Relaxed point defects in CaMnSnO4 (Pmc21)

Each is one defect in a periodic cell, named by the atoms that it adds and removes. Nearby atoms may have rearranged, and its site needn't be the most stable one. Unless it was free, the lattice is the bulk crystal's, which may come from another functional.

One O vacancy (Ca16Mn16O63Sn16), relaxed in r2SCAN+U:
111
Lattice="-6.3111 0 -9.5638 0 0 19.1276 12.6223 11.1574 9.5638" pbc="T T T"
Ca -4.733 1.094 -7.185
O -3.051 1.885 -5.652
O -1.594 3.477 -3.927
O -3.028 0.814 -2.8
Ca 0.018 4.416 -2.394
O 1.578 6.337 -2.094
O -1.562 3.207 -1.066
Mn -3.132 1.607 -0.798
Mn 0.01 1.612 -0.765
Mn 3.148 7.125 -0.78
O -4.733 0.431 -0.074
O -1.566 0.429 -0.015
O 0.009 5.276 0.312
O 3.147 5.276 0.312
Sn 4.733 9.668 0.595
Sn -1.576 4.041 0.79
Sn 1.578 4.026 0.807
O 4.74 7.681 0.822
O -3.165 2.673 1.276
O -0.007 2.679 1.296
O 6.307 10.206 1.943
Ca -4.733 1.102 2.245
Ca -1.592 1.098 2.265
Ca 3.153 6.739 2.367
O 1.578 4.767 2.737
O 4.709 7.925 3.716
O -0.105 1.885 3.913
Mn -0.112 4.029 3.924
Mn 3.268 4.029 3.925
O -3.173 1.835 3.961
Mn 6.339 9.588 4.038
O 7.889 10.921 4.705
O 3.14 5.803 5.111
O 6.321 5.892 5.063
Sn -1.577 1.48 5.382
Sn 1.578 1.723 5.478
O -1.561 3.477 5.637
Sn 4.73 7.097 5.568
O 6.31 8.506 6.057
O -3.178 0.92 6.706
O -0.127 0.814 6.764
Ca 7.889 10.16 6.998
Ca -0.066 4.48 7.262
Ca 3.222 4.48 7.262
O 1.578 6.319 7.482
O 4.744 6.341 7.475
O 1.578 3.227 8.444
O -1.594 3.207 8.498
O 6.305 9.334 8.735
O 9.473 9.334 8.735
Mn -3.166 1.612 8.799
Mn -0.023 1.607 8.766
Mn 6.319 7.125 8.783
Mn 3.151 7.151 8.797
O -1.589 0.429 9.548
O -4.733 0.445 9.579
O -0.006 5.264 9.813
O 3.162 5.264 9.813
Sn 7.889 9.669 10.129
Sn 4.734 9.668 10.159
Sn 1.578 4.045 10.335
Sn -1.58 4.041 10.354
O 4.726 7.681 10.386
O 7.889 7.683 10.383
O 0.009 2.673 10.84
O -3.148 2.679 10.86
O 6.325 10.22 11.48
O 9.453 10.22 11.48
Ca -1.564 1.098 11.829
Ca 6.313 6.739 11.931
Ca 3.152 6.755 11.965
O 1.578 4.837 12.232
O 4.704 4.839 12.245
O 4.758 7.925 13.279
O 7.889 7.906 13.28
O 0.018 1.835 13.525
Mn 0.031 4.033 13.571
Mn 3.125 4.033 13.571
Mn 6.317 9.515 13.557
Mn 9.461 9.515 13.556
O 7.889 10.716 14.286
O 11.02 10.731 14.254
O 3.146 5.892 14.626
O 6.326 5.803 14.675
Sn -1.579 1.48 14.945
Sn 1.578 1.482 14.935
Sn 4.737 7.097 15.132
Sn 7.889 7.077 15.139
O 1.578 3.48 15.172
O 6.319 8.452 15.637
O 9.459 8.452 15.637
O 0.023 0.92 16.27
Ca 7.889 10.037 16.582
Ca 11.046 10.046 16.593
Ca 3.137 4.416 16.733
O 4.723 6.342 17.039
O 1.578 3.204 18.065
O 6.319 9.35 18.304
O 9.459 9.349 18.303
Mn 6.316 7.151 18.361
Sn 7.889 9.683 19.736
O 7.889 7.688 19.952
O 9.472 10.205 21.071
Ca 6.314 6.755 21.529
O 4.763 4.839 21.809
O 7.889 7.996 22.853
Mn 9.439 9.588 23.165
O 11.069 10.731 23.818
Sn 7.889 7.137 24.71
O 9.468 8.506 25.185
Ca 11.043 10.046 26.157
